Relaxed structures: amorphous C55Si22B13N10 at 2.681 g/cm³

A learned potential made each cell by melting and quenching, and DFT then relaxed it at 0 K.

A cell of the glass, at a fixed density (B12C54N10Si22), relaxed in r2SCAN+rVV10:
98
Lattice="9.8357 0 0 0 9.8357 0 0 0 9.8357" pbc="T T T"
B 3.325 8.672 0.018
C 4.952 2.848 0.192
C 7.958 7.326 0.33
C 2.268 1.054 0.39
Si 5.598 4.653 0.514
N 4.639 8.226 0.47
Si 3.343 3.528 0.749
Si 7.961 3.2 0.776
C 7.456 8.734 0.799
N 9.691 3.205 0.938
C 2.533 9.634 0.882
C 2.098 5.73 0.986
C 7.101 1.532 1.081
B 5.564 1.886 1.316
C 0.894 6.301 1.301
C 2.365 2.143 1.449
C 7.089 4.47 1.732
C 4.163 4.78 1.819
Si 7.547 6.256 1.833
Si 5.671 8.497 1.791
Si 8.074 0.156 2.008
C 3.07 5.711 1.978
Si 0.633 2.264 2.081
N 9.662 0.734 2.252
C 4.755 1.444 2.619
C 0.528 6.505 2.636
C 3.188 1.77 2.707
Si 2.947 9.705 2.7
C 6.158 7.056 2.785
C 9.007 6.643 2.938
C 4.822 9.683 3.051
B 6.688 3.899 3.181
C 2.803 6.159 3.277
Si 4.834 4.448 3.474
N 7.725 9.438 3.65
B 5.473 2.462 3.654
C 1.481 6.4 3.681
Si 0.384 0.522 3.874
C 2.536 2.314 3.91
C 1.117 2.396 3.89
N 1.726 9.275 3.876
B 5.216 6.761 4.01
C 6.986 2.609 4.083
Si 7.22 7.797 4.137
C 3.86 5.919 4.257
C 8.632 6.67 4.27
Si 7.596 1.01 4.668
C 4.531 2.945 4.889
B 7.247 3.921 4.903
Si 5.063 9.311 4.934
C 1.07 6.255 5.047
N 9.222 1.21 5.132
C 3.219 2.546 5.132
C 5.745 7.572 5.234
B 0.379 2.307 5.271
C 9.513 6.247 5.286
B 2.166 9.172 5.273
C 3.417 5.794 5.633
N 6.308 0.465 5.69
N 3.578 9.493 5.698
Si 5.581 3.865 6.046
C 2.1 6.002 6.047
C 8.221 4.27 6.061
C 2.545 2.434 6.45
C 8.887 5.449 6.354
B 5.533 6.769 6.536
C 1.282 9.071 6.47
C 1.17 2.55 6.587
C 4.483 5.568 6.583
B 6.124 0.962 6.967
N 6.109 2.53 7.25
Si 2.792 9.616 7.232
B 0.311 8.287 7.274
Si 7.84 3.091 7.494
C 1.796 5.966 7.468
C 3.142 1.809 7.693
C 9.062 5.956 7.712
C 8.786 8.881 7.83
C 9.099 1.697 7.938
C 0.552 6.761 7.94
C 0.687 2.205 7.977
C 4.135 5.393 7.999
C 5.984 6.88 8.013
C 8.598 0.375 8.232
C 5.71 0.292 8.306
C 2.735 5.345 8.339
Si 7.752 7.328 8.304
N 3.365 8.549 8.409
Si 4.846 1.946 8.469
Si 5.069 8.401 8.632
B 1.981 1.577 8.714
C 5.273 5.712 8.823
C 9.022 4.959 8.861
C 7.879 4.041 8.997
Si 0.606 3.826 9.307
Si 7.189 0.34 9.451
C 2.255 4.773 9.64
Si 9.65 6.565 9.751

A cell of the glass, at a fixed density (B14C56N10Si22), relaxed in r2SCAN+rVV10:
102
Lattice="9.9322 0 0 0 9.9322 0 0 0 9.9322" pbc="T T T"
N 8.781 8.258 0.131
C 7.216 2.277 0.248
Si 7.676 9.644 0.214
N 0.82 0.246 0.439
C 8.682 5.148 0.448
C 1.671 6.006 0.613
C 4.319 3.419 0.735
C 3.162 4.203 0.832
Si 7.757 6.709 0.806
B 4.376 9.844 0.907
Si 0.424 8.579 1.009
C 3.272 7.799 1.056
C 3.571 1.146 1.397
Si 0.204 4.853 1.428
Si 1.705 1.378 1.474
C 2.619 6.661 1.645
B 4.451 2.296 1.811
C 4.304 8.535 1.831
N 7.327 0.199 1.863
C 1.076 3.19 1.851
Si 7.162 1.979 2.107
B 2.365 4.002 2.139
N 7.953 7.345 2.448
C 0.422 8.127 2.721
C 3.024 6.216 2.857
B 9.326 6.969 2.854
C 5.452 2.652 2.953
N 1.154 1.012 3.094
C 9.616 5.424 3.13
C 4.638 8.111 3.136
Si 7.562 8.945 3.104
Si 0.304 2.484 3.401
C 2.75 4.874 3.406
C 8.358 2.513 3.457
C 5.335 4.07 3.523
C 6.413 4.91 3.787
C 3.782 7.04 3.806
Si 0.593 9.51 3.842
Si 8.172 4.386 3.859
C 5.856 8.526 4.008
C 4.032 4.576 4.282
Si 1.092 5.087 4.294
B 5.117 2.08 4.358
C 6.016 6.111 4.408
C 8.797 9.878 4.391
B 8.056 1.312 4.478
N 4.165 0.997 4.591
C 4.556 6.034 4.746
C 6.611 7.372 4.699
C 0.774 3.374 5.066
Si 2.41 7.619 5.223
Si 5.38 9.868 5.21
C 1.754 9.368 5.326
N 1.031 6.492 5.353
Si 2.755 1.046 5.612
C 6.885 1.171 5.564
B 3.512 3.654 5.574
C 5.978 2.298 5.655
C 8.452 4.7 5.673
C 7.778 7.62 5.66
C 2.11 2.921 5.751
Si 9.262 6.401 5.951
Si 8.636 9.257 6.13
B 9.566 3.731 6.15
B 4.58 6.512 6.319
N 3.469 7.353 6.631
C 5.68 2.953 6.843
C 4.416 3.627 6.845
C 7.393 0.493 6.9
B 6.781 7.641 6.938
B 1.445 9.129 6.857
C 5.185 9.548 7.03
Si 7.318 5.264 7.118
C 5.853 6.442 7.268
C 0.071 9.121 7.497
B 3.055 0.866 7.606
Si 1.662 3.158 7.631
C 6.444 9.126 7.606
C 9.77 3.406 7.733
C 8.995 6.341 7.729
C 7.572 1.58 7.917
C 3.944 4.39 7.948
Si 3.033 8.444 7.947
C 6.535 2.629 7.977
C 4.295 0.032 8.075
B 9.136 2.018 8.201
N 2.043 1.596 8.349
C 2.63 4.558 8.387
Si 9.757 7.657 8.638
Si 0.569 0.708 8.698
Si 8.925 4.77 8.666
C 4.874 4.901 8.945
B 5.656 6.231 8.882
C 6.245 9.275 9.092
C 7.995 1.363 9.347
C 6.335 2.954 9.342
C 4.986 9.742 9.38
C 5.252 3.778 9.73
C 2.702 7.973 9.692
C 2.549 5.005 9.796
C 1.318 7.308 9.763
N 6.349 6.781 9.921

A cell of the glass, at a fixed density (B12C54N10Si22), relaxed in r2SCAN+rVV10:
98
Lattice="9.8357 0 0 0 9.8357 0 0 0 9.8357" pbc="T T T"
C 6.69 5.563 0.042
C 4.635 3.416 0.081
Si 6.5 3.1 0.162
C 1.514 8.196 0.155
Si 1.024 6.336 0.262
C 7.679 7.704 0.375
C 6.371 6.943 0.601
C 4.027 8.055 0.676
N 6.865 1.674 1.031
Si 9.266 4.084 1.046
C 7.343 4.57 0.957
C 9.124 9.51 1.087
C 8.172 8.36 1.446
Si 8.417 1.235 1.646
Si 0.928 9.047 1.72
N 9.549 2.514 1.751
Si 4.059 3.136 1.853
C 0.475 5.383 1.893
B 5.953 1.014 1.979
N 1.913 0.597 2.097
N 4.546 1.425 2.114
C 4.008 8.16 2.078
N 2.347 3.337 2.195
C 6.235 6.926 2.166
B 1.857 4.712 2.336
Si 1.195 2.102 2.519
N 4.795 4.57 2.567
Si 6.506 5.075 2.601
Si 3.499 0.082 2.675
B 7.2 8.154 2.732
C 4.834 7.14 2.818
B 3.999 5.774 2.868
N 2.569 5.744 3.045
C 6.654 9.779 2.997
N 0.884 8.165 3.21
C 8.014 0.868 3.376
Si 0.983 6.47 3.428
C 7.311 2.082 3.91
C 9.353 0.509 4.072
B 0.736 9.335 4.076
C 7.935 3.237 4.314
C 7.175 4.539 4.342
C 7.427 7.657 4.288
C 0.182 1.817 4.524
Si 6.135 0.837 4.58
Si 5.526 7.476 4.611
C 3.416 9.83 4.583
C 1.922 0.208 4.946
C 9.227 2.965 4.944
C 4.341 1.096 4.98
C 1.533 1.632 5.001
Si 8.127 6.077 4.975
C 0.208 6.04 5.091
B 5.777 4.461 5.196
Si 8.352 8.959 5.22
C 3.898 2.335 5.343
B 4.035 8.557 5.302
C 2.451 2.666 5.363
C 2.176 4.056 5.535
C 4.675 3.513 5.591
B 0.722 4.591 5.649
B 3.694 4.615 5.724
C 5.203 5.896 5.722
N 7.196 0.258 5.862
C 9.463 3.48 6.304
Si 0.043 7.6 6.337
C 3.27 7.922 6.416
Si 1.834 9.009 6.598
C 7.665 6.11 6.78
B 6.171 5.839 7.031
Si 3.875 6.377 7.01
Si 8.116 4.351 7.279
Si 7.41 0.666 7.491
Si 0.16 2.331 7.817
B 8.644 7.013 7.823
C 2.171 0.336 8.028
N 9.067 0.852 8.015
C 6.215 2.013 7.968
C 1.853 1.666 8.14
C 6.736 3.387 8.145
C 4.975 1.463 8.415
C 3.464 5.197 8.382
C 6.929 9.016 8.438
C 9.295 4.843 8.542
B 6.003 5.014 8.539
C 4.645 0.072 8.62
C 9.534 6.143 8.795
C 8.017 8.162 8.835
C 3.263 9.576 8.81
C 2.685 2.55 8.885
C 5.61 8.846 8.894
C 4.024 2.39 9.037
C 0.174 3.728 9.134
C 4.543 4.687 9.057
Si 9.6 9.296 9.099
Si 2.004 4.288 9.156
C 2.923 8.593 9.714
C 5.267 7.809 9.819

A cell of the glass, at a fixed density (B14C56N10Si22), relaxed in r2SCAN+rVV10:
102
Lattice="9.9322 0 0 0 9.9322 0 0 0 9.9322" pbc="T T T"
Si 0.387 6.465 0.067
C 0.569 8.428 0.068
C 3.975 1.194 0.259
B 1.416 4.07 0.284
Si 5.84 7.588 0.486
B 6.156 3.069 0.556
C 4.438 4.934 0.61
Si 8.568 2.093 0.776
C 2.324 2.918 0.798
C 1.813 5.571 0.835
C 3.277 8.133 0.847
Si 8.28 5.683 0.872
B 1.795 8.73 1.053
C 6.47 9.255 1.064
C 4.316 1.108 1.563
C 8.757 0.376 1.698
C 8.528 3.688 1.823
B 5.161 5.348 1.918
B 7.745 9.14 1.917
C 5.622 6.793 2.164
C 2.479 2.71 2.289
Si 6.774 3.153 2.446
Si 5.615 0.221 2.459
C 1.663 9.436 2.491
B 9.868 3.836 2.629
Si 4.025 7.654 2.562
C 3.485 1.605 2.671
Si 2.032 5.457 2.655
Si 7.521 7.098 2.661
Si 0.25 0.73 2.828
B 3.089 0.114 2.899
C 1.009 2.498 2.871
C 5.505 4.37 3.067
C 3.001 3.888 3.199
N 0.407 5.095 3.218
N 2.694 6.865 3.409
C 6.318 1.62 3.488
C 4.444 3.564 3.485
C 4.382 9.189 3.456
Si 1.677 8.177 3.908
B 4.731 2.093 3.95
C 7.78 6.147 4.232
C 1.22 2.76 4.294
Si 6.183 5.529 4.364
C 2.364 3.577 4.535
Si 9.52 5.91 4.515
N 0.155 7.594 4.482
C 9.425 0.86 4.569
Si 7.505 0.956 4.768
N 2.349 9.118 5.188
Si 4.04 9.547 5.21
C 0.33 2.152 5.34
Si 9.174 8.873 5.271
C 4.157 1.544 5.36
B 2.754 2.155 5.456
C 7.34 9.124 5.601
C 2.731 4.419 5.706
C 5.218 5.675 5.868
C 9.485 3.301 5.989
C 0.163 4.683 6.186
C 4.086 4.932 6.238
C 1.513 1.753 6.312
B 6.21 8.261 6.282
C 7.486 1.804 6.438
C 1.638 4.858 6.463
Si 1.543 9.845 6.508
C 8.274 3.051 6.553
N 4.859 8.823 6.615
C 4.769 1.708 6.717
C 6.132 2.208 6.933
B 6.147 6.63 6.86
C 9.826 9.237 6.963
Si 8.14 0.093 7.176
C 7.481 4.037 7.254
B 9.43 5.537 7.338
C 6.191 3.458 7.528
C 7.931 5.301 7.577
C 1.841 5.654 7.649
C 1.569 2.167 7.726
C 4.08 4.814 7.699
N 2.343 9.075 7.827
C 4.066 1.515 7.889
C 0.627 6.369 8.078
C 6.945 6.209 8.182
Si 0.883 8.216 8.197
Si 3.998 8.954 8.17
C 5.105 4.116 8.318
C 2.761 1.991 8.377
C 3.016 5.454 8.379
B 0.454 2.516 8.775
N 7.802 9.628 8.79
C 4.698 0.721 8.988
N 0.436 3.838 9.269
N 9.704 1.508 9.53
C 7.018 6.461 9.522
Si 6.481 0.501 9.562
C 4.154 7.933 9.714
C 2.876 2.05 9.828
C 5.194 4.045 9.765
N 7.026 2.089 9.895
B 3.134 5.547 9.923
Si 9.261 9.78 9.89

A cell of the glass, at a fixed density (B12C54N10Si22), relaxed in r2SCAN+rVV10:
98
Lattice="9.8357 0 0 0 9.8357 0 0 0 9.8357" pbc="T T T"
C 7.724 5.921 0.05
B 7.817 7.472 0.212
C 4.709 6.58 0.271
C 1.894 8.573 0.346
Si 6.036 8.941 0.42
C 3.602 3.331 0.525
C 1.673 5.975 0.525
C 0.177 5.756 0.642
Si 2.38 0.402 1.054
Si 3.477 5.207 1.063
C 1.94 7.36 1.2
N 5.901 2.582 1.356
C 7.54 5.311 1.456
C 5.514 7.31 1.469
C 8.587 7.795 1.589
Si 0.424 8.573 1.582
Si 6.744 1.018 1.72
N 8.272 1.979 1.702
B 9.003 6.111 1.875
Si 7.411 3.495 1.956
Si 4.227 2.508 2.129
B 6.317 6.066 2.196
C 0.926 0.393 2.327
C 3.712 0.724 2.32
C 4.719 7.916 2.683
Si 2.849 7.346 2.84
Si 9.259 1.276 2.937
B 4.597 9.462 3.049
B 4.042 5.171 3.117
Si 8.03 8.151 3.342
C 9.418 6.017 3.363
C 6.602 0.478 3.47
Si 2.32 0.381 3.609
C 4.215 3.594 3.593
C 5.569 5.856 3.615
N 7.298 3.658 3.682
C 0.286 4.852 3.74
C 8.033 0.126 3.779
C 1.613 4.674 3.766
C 2.649 5.806 3.859
C 5.403 7.312 3.88
C 2.529 8.534 4.2
N 9.55 2.278 4.342
C 8.969 6.87 4.324
Si 5.783 4.121 4.39
C 5.502 9.744 4.355
Si 8.79 3.805 4.528
Si 2.652 3.401 4.584
C 5.893 8.282 4.787
C 2.359 1.641 4.936
B 8.555 9.631 5.177
C 2.714 6.316 5.265
C 2.692 7.788 5.416
Si 0.665 1.528 5.541
N 0.168 9.724 5.514
C 5.041 0.712 5.627
B 3.56 1.068 5.659
C 9.426 6.818 5.686
N 5.809 3.551 6.039
C 6.542 8.292 6.105
Si 0.658 8.219 6.225
C 7.695 9.011 6.237
C 2.281 4.153 6.281
C 2.66 5.543 6.429
C 8.514 4.504 6.45
Si 6.039 1.923 6.75
C 9.25 5.881 6.739
C 3.316 8.299 6.664
B 3.94 9.691 6.672
C 8.888 3.155 7.006
Si 6.657 4.589 7.073
C 0.45 2.611 7.176
C 7.961 2.073 7.267
C 1.591 3.546 7.315
N 6.17 6.173 7.447
B 6.465 7.536 7.445
C 2.727 6.173 7.716
C 3.298 7.455 7.81
C 8.728 1.057 7.924
Si 8.39 9.092 7.929
C 0.24 1.423 8.023
C 9.572 6.462 8.037
C 0.164 7.984 8.012
Si 4.025 0.538 8.441
N 5.256 1.724 8.355
C 1.21 0.665 8.689
C 1.949 3.902 8.679
N 6.152 4.102 8.708
B 2.151 5.434 8.931
C 7.111 8.269 8.879
B 1.049 8.909 8.976
Si 6.088 5.752 9.129
B 4.06 7.742 9.158
C 2.377 1.381 9.267
C 9.182 5.874 9.364
C 2.479 2.886 9.454
Si 5.262 2.957 9.517
N 4.472 9.079 9.515

A cell of the glass, at a fixed density (B14C56N10Si22), relaxed in r2SCAN+rVV10:
102
Lattice="9.9322 0 0 0 9.9322 0 0 0 9.9322" pbc="T T T"
C 7.242 7.801 0.133
C 0.033 2.381 0.221
N 2.837 3.913 0.172
B 0.456 8.809 0.757
C 2.068 9.096 0.828
N 0.125 5.532 0.867
C 6.823 4.702 1.057
N 3.354 6.501 1.133
C 5.55 0.113 1.235
C 7.746 1.698 1.166
B 6.256 7.37 1.216
C 9.286 1.812 1.293
Si 2.59 0.914 1.441
C 4.476 1.182 1.697
Si 2.929 4.829 1.721
C 5.258 8.55 1.801
B 6.912 0.642 1.903
C 6.56 5.894 1.859
Si 3.371 8.108 1.864
Si 6.75 3.093 2.011
C 9.733 8.413 2.103
C 4.845 2.434 2.178
C 0.017 1.275 2.516
Si 0.684 5.616 2.452
C 1.409 1.275 2.849
C 3.936 3.467 2.837
N 0.387 7.426 2.877
C 7.243 0.165 3.299
C 6.774 5.838 3.328
Si 9.038 9.747 3.268
N 2.929 8.334 3.521
Si 6.1 8.711 3.498
N 9.593 4.852 3.645
C 7.502 3.206 3.671
C 7.007 7.093 3.923
B 8.969 3.624 4.079
Si 1.421 7.904 4.212
C 3.715 3.41 4.264
B 7.052 4.572 4.326
Si 7.45 1.592 4.519
Si 1.906 1.469 4.654
B 3.854 8.329 4.661
N 4.97 9.252 4.716
N 1.386 6.301 4.785
C 3.438 4.568 5.03
Si 9.619 5.938 5.016
B 2.738 5.951 5.018
C 3.628 2.097 5.072
C 7.911 7.089 5.131
C 9.274 9.395 5.184
Si 4.925 0.792 5.634
C 8.808 0.871 5.621
Si 9.924 2.448 5.557
C 3.621 7.157 5.612
C 8.178 8.483 5.659
C 0.823 8.911 5.69
C 7.019 4.797 5.862
C 1.504 0.25 6.049
C 6.539 1.642 6.13
C 7.151 6.285 6.225
B 4.717 6.369 6.316
B 3.888 4.76 6.526
C 7.305 9.102 6.546
C 7.688 0.663 6.72
C 9.587 5.829 6.88
Si 3.453 2.152 7.037
Si 6.345 3.377 6.988
C 6.025 6.983 6.972
C 0.991 8.131 7.081
C 6.184 8.438 7.135
N 4.195 0.581 7.205
B 8.087 5.541 7.225
C 0.555 2.971 7.321
Si 2.704 7.238 7.261
C 1.386 0.547 7.395
C 4.534 3.57 7.46
C 9.87 7.166 7.501
C 2.617 5.397 7.556
Si 0.904 4.755 7.712
C 1.725 1.982 7.86
C 8.203 0.944 8.181
C 1.069 9.226 8.222
Si 4.888 9.321 8.224
B 5.968 6.241 8.42
Si 9.085 2.555 8.524
C 7.202 3.352 8.75
C 7.509 5.712 8.726
C 9.237 7.571 8.664
Si 3.76 4.572 8.773
C 3.544 8.076 8.767
C 8.434 9.693 9.029
N 4.845 5.858 9.217
B 2.312 8.898 9.245
C 9.745 8.934 9.181
C 8.086 6.979 9.263
Si 6.964 1.632 9.402
C 7.168 4.586 9.596
B 0.424 5.106 9.632
C 7.299 9.18 9.621
C 5.946 0.062 9.654
B 3.928 6.845 9.747
Si 1.882 2.406 9.807
